Relaxed structures from a DFT study of W at the coincidence interface of Rh(111) with O-terminated α-quartz SiO2(0001)

They can include metastable forms and reference structures, such as a clean host or a free molecule. Learned potentials proposed many of the starting structures, and made any amorphous part.

A slab (O48Rh92Si20W, net moment 6.1 μB), relaxed in r2SCAN with the first 25 atoms held:
161
Lattice="9.4058 2.3273 0 -6.7184 6.982 0 0 0 39.36" pbc="T T F"
Si 6.759 2.801 15.211
Si -1.368 5.138 15.159
Si 3.538 5.823 15.162
Si 2.086 1.313 15.308
O 3.373 4.377 15.846
O -1.417 3.805 16.044
O 6.399 4.162 15.973
O -1.533 6.417 16.189
O -4.511 6.906 16.183
O 1.36 2.375 16.344
O -0.164 8.589 16.314
O 3.611 6.901 16.414
Rh -2.983 6.443 17.659
Rh 3.714 4.147 17.835
Rh -0.254 1.803 17.93
Rh 5.121 1.808 17.916
Rh 1.062 4.144 17.946
Rh 6.403 4.155 17.924
Rh -0.327 6.392 17.92
Rh 5.032 6.444 17.935
Rh -5.687 6.505 17.917
Rh 1.053 8.769 17.938
Rh 2.431 1.874 18.037
Rh -1.655 4.065 17.965
Rh 2.333 6.461 17.959
O 4.301 1.189 6.144
O 1.003 5.285 6.302
O -0.97 1.129 6.543
O -3.506 5.644 6.927
O -1.133 2.539 7.314
O 5.518 5.272 7.283
W -2.4 7.066 7.412
O 3.268 3.658 7.672
Si 4.745 3.954 7.796
Si 0.735 5.626 7.77
O -0.689 6.688 7.751
Si -3.737 4.387 7.987
Si -0.398 1.3 8.051
O 1.158 1.387 8.379
O 5.764 3.023 8.599
O 1.799 6.461 8.693
O 4.34 6.924 8.844
O 3.628 0.898 8.908
O -2.469 4.593 8.948
O 0.164 4.551 8.885
O 8.287 2.804 9.234
Si 2.189 1.314 9.618
Si 3.058 6.372 9.667
Si 6.782 2.684 9.823
Si -1.111 4.589 9.842
O 3.394 4.925 10.347
O -0.254 8.195 10.344
O 2.223 2.627 10.517
O -4.876 7.042 10.546
O -1.059 3.219 10.682
O -1.249 5.861 10.825
O 2.862 7.355 10.92
O 6.553 3.714 11.042
Si 2.703 3.892 11.401
Si -0.808 7.245 11.527
Si -5.769 6.242 11.617
Si -2.132 2.649 11.749
O -3.26 3.758 12.038
O 9.171 2.51 12.197
O 1.468 4.618 12.163
O -2.072 7.925 12.281
O 3.716 3.371 12.546
O 0.375 6.975 12.585
O -4.786 5.754 12.794
O -1.323 2.318 13.107
Si -3.766 4.623 13.314
Si 1.075 5.713 13.308
Si 4.392 2.142 13.362
Si -0.378 1.068 13.533
O 5.832 2.615 13.901
O 1.114 1.39 14.011
O -2.513 5.322 14.033
O 2.368 6.224 14.116
O 4.913 5.959 14.336
O 0.047 5.109 14.381
O 3.525 1.652 14.639
O 8.298 2.632 14.74
Rh 5.074 3.373 20.045
Rh 7.771 3.384 20.048
Rh 1.031 5.691 20.043
Rh 1.057 1.028 20.12
Rh 3.758 1.04 20.055
Rh -3.014 3.374 20.057
Rh -0.313 3.373 20.117
Rh 2.404 3.379 20.122
Rh -4.314 5.702 20.071
Rh -1.672 5.696 20.061
Rh 3.727 5.69 20.123
Rh -0.295 8.009 20.128
Rh 2.404 8.04 20.058
Rh -1.639 2.573 22.277
Rh 1.048 2.578 22.29
Rh 3.738 2.573 22.26
Rh 6.426 2.577 22.285
Rh 9.105 2.572 22.259
Rh -2.987 4.916 22.253
Rh -0.307 4.9 22.29
Rh 2.389 4.91 22.282
Rh 5.079 4.902 22.266
Rh -4.327 7.229 22.27
Rh -1.628 7.232 22.294
Rh 1.043 7.225 22.275
Rh 3.733 7.228 22.296
Rh -0.296 1.801 24.473
Rh 2.398 1.798 24.478
Rh 5.077 1.798 24.48
Rh -1.649 4.131 24.473
Rh 1.045 4.131 24.476
Rh 3.737 4.123 24.465
Rh 6.419 4.13 24.467
Rh -5.67 6.455 24.472
Rh -2.984 6.455 24.473
Rh -0.298 6.455 24.485
Rh 2.392 6.458 24.475
Rh 5.078 6.455 24.474
Rh 1.045 8.784 24.476
Rh 1.042 1.032 26.669
Rh 3.733 1.027 26.679
Rh -0.295 3.35 26.681
Rh -2.983 3.351 26.663
Rh 2.385 3.362 26.669
Rh 5.075 3.353 26.674
Rh 7.767 3.357 26.672
Rh -4.328 5.681 26.681
Rh -1.635 5.679 26.684
Rh 1.047 5.687 26.676
Rh 3.736 5.682 26.683
Rh -0.293 8.014 26.697
Rh 2.398 8.015 26.669
Rh 2.391 4.907 28.85
Rh -1.641 2.588 28.859
Rh 1.056 2.575 28.86
Rh 3.736 2.574 28.857
Rh 6.418 2.58 28.865
Rh 9.104 2.579 28.854
Rh -2.981 4.909 28.856
Rh -0.297 4.911 28.864
Rh 5.081 4.904 28.851
Rh -4.321 7.233 28.858
Rh -1.641 7.234 28.877
Rh 1.046 7.235 28.861
Rh 3.736 7.235 28.855
Rh -0.295 1.803 31.01
Rh 2.383 1.803 31.017
Rh 5.073 1.902 31.046
Rh -1.638 4.129 31.02
Rh 1.051 4.121 31.013
Rh 3.728 4.139 31.012
Rh 6.43 4.141 31.015
Rh -3.067 6.404 31.043
Rh -0.208 6.414 31.049
Rh 5.071 6.448 31.013
Rh -5.684 6.46 31.012
Rh 2.401 6.459 31.012
Rh 1.05 8.793 31.02
Rh -1.645 7.234 32.865

A slab (O48Rh92Si20, net moment 7.8 μB), relaxed in r2SCAN with the first 25 atoms held:
160
Lattice="9.4058 2.3273 0 -6.7184 6.982 0 0 0 39.36" pbc="T T F"
Si 6.759 2.801 15.211
Si -1.368 5.138 15.159
Si 3.538 5.823 15.162
Si 2.086 1.313 15.308
O 3.373 4.377 15.846
O -1.417 3.805 16.044
O 6.399 4.162 15.973
O -1.533 6.417 16.189
O -4.511 6.906 16.183
O 1.36 2.375 16.344
O -0.164 8.589 16.314
O 3.611 6.901 16.414
Rh -2.983 6.443 17.659
Rh 3.714 4.147 17.835
Rh -0.254 1.803 17.93
Rh 5.121 1.808 17.916
Rh 1.062 4.144 17.946
Rh 6.403 4.155 17.924
Rh -0.327 6.392 17.92
Rh 5.032 6.444 17.935
Rh -5.687 6.505 17.917
Rh 1.053 8.769 17.938
Rh 2.431 1.874 18.037
Rh -1.655 4.065 17.965
Rh 2.333 6.461 17.959
O 4.884 2.674 6.09
O 1.117 5.228 6.413
O 8.42 3.164 6.576
O 2.38 8.765 6.746
O -4.286 5.363 7.116
O 5.34 5.046 7.245
Si 5.029 3.465 7.489
O 0.533 7.42 7.542
Si 1.145 5.946 7.862
Si -0.182 0.56 7.97
Si -3.702 4.113 8.003
O 3.515 3.032 8.155
O 1.105 1.442 8.306
O -2.174 4.553 8.334
O 2.644 6.07 8.479
O 6.108 3.014 8.569
O 3.655 1.796 8.956
O 0.291 5.137 9
O 8.494 2.542 9.345
O 5.04 6.292 9.474
Si 2.127 1.487 9.574
Si -1.158 4.769 9.592
Si 6.938 2.55 9.84
Si 3.49 6.079 9.842
O -4.702 7.045 10.34
O -1.133 3.365 10.406
O -0.256 8.115 10.383
O 3.357 4.705 10.646
O 1.788 2.611 10.673
O -1.559 5.908 10.693
O 3.059 7.303 10.796
O 6.788 3.619 11.037
Si -5.579 6.228 11.454
Si -0.931 7.173 11.492
Si -1.988 2.667 11.588
Si 2.492 3.744 11.584
O -0.054 0.105 12.122
O -3.189 3.606 12.083
O 1.312 4.533 12.33
O -2.128 7.884 12.321
O -4.594 5.744 12.632
O 0.241 6.854 12.564
O 3.491 3.198 12.717
O -1.043 2.373 12.878
Si -3.697 4.569 13.26
Si -0.296 1.044 13.408
Si 4.362 2.06 13.434
Si 1.034 5.72 13.377
O 5.79 2.608 13.93
O 1.169 1.341 13.995
O -2.443 5.279 13.984
O 2.377 6.251 14.104
O 4.911 6.018 14.342
O 8.266 2.7 14.616
O 0.118 5.182 14.572
O 3.582 1.573 14.769
Rh 5.075 3.373 20.045
Rh 7.77 3.382 20.047
Rh 1.03 5.691 20.044
Rh 1.056 1.027 20.119
Rh 3.757 1.039 20.055
Rh -3.014 3.374 20.058
Rh -0.313 3.373 20.117
Rh 2.403 3.378 20.121
Rh -4.315 5.701 20.072
Rh -1.671 5.695 20.06
Rh 3.727 5.689 20.123
Rh -0.296 8.008 20.128
Rh 2.403 8.038 20.059
Rh -1.639 2.572 22.277
Rh 1.047 2.577 22.29
Rh 3.737 2.572 22.26
Rh 6.425 2.576 22.285
Rh 9.105 2.571 22.258
Rh -2.987 4.916 22.253
Rh -0.307 4.899 22.291
Rh 2.388 4.909 22.282
Rh 5.078 4.901 22.266
Rh -4.327 7.228 22.27
Rh -1.629 7.231 22.294
Rh 1.042 7.224 22.276
Rh 3.732 7.227 22.297
Rh -0.297 1.8 24.472
Rh 2.397 1.797 24.478
Rh 5.077 1.797 24.48
Rh -1.649 4.13 24.473
Rh 1.044 4.13 24.477
Rh 3.736 4.122 24.465
Rh 6.418 4.129 24.467
Rh -5.67 6.454 24.472
Rh -2.984 6.454 24.473
Rh -0.299 6.454 24.485
Rh 2.392 6.457 24.476
Rh 5.077 6.454 24.474
Rh 1.044 8.784 24.476
Rh 1.041 1.031 26.669
Rh 3.732 1.026 26.679
Rh -2.983 3.35 26.663
Rh -0.295 3.349 26.681
Rh 2.384 3.361 26.669
Rh 5.075 3.352 26.674
Rh 7.767 3.356 26.672
Rh -4.329 5.68 26.681
Rh -1.636 5.678 26.684
Rh 1.047 5.686 26.676
Rh 3.735 5.681 26.683
Rh -0.293 8.013 26.697
Rh 2.397 8.014 26.669
Rh -1.642 2.587 28.859
Rh 1.055 2.574 28.86
Rh 3.735 2.573 28.857
Rh 6.418 2.579 28.865
Rh 9.103 2.578 28.854
Rh -2.981 4.908 28.856
Rh -0.298 4.91 28.864
Rh 2.391 4.907 28.85
Rh 5.081 4.903 28.851
Rh -4.322 7.232 28.858
Rh -1.642 7.233 28.877
Rh 1.045 7.234 28.861
Rh 3.736 7.234 28.855
Rh -0.296 1.802 31.01
Rh 2.383 1.802 31.018
Rh 5.073 1.901 31.046
Rh -1.639 4.128 31.021
Rh 1.05 4.12 31.013
Rh 3.727 4.138 31.012
Rh 6.429 4.14 31.015
Rh -3.067 6.403 31.043
Rh -0.208 6.413 31.049
Rh 5.071 6.447 31.013
Rh -5.685 6.459 31.012
Rh 2.401 6.458 31.012
Rh 1.049 8.792 31.02
Rh -1.646 7.233 32.865
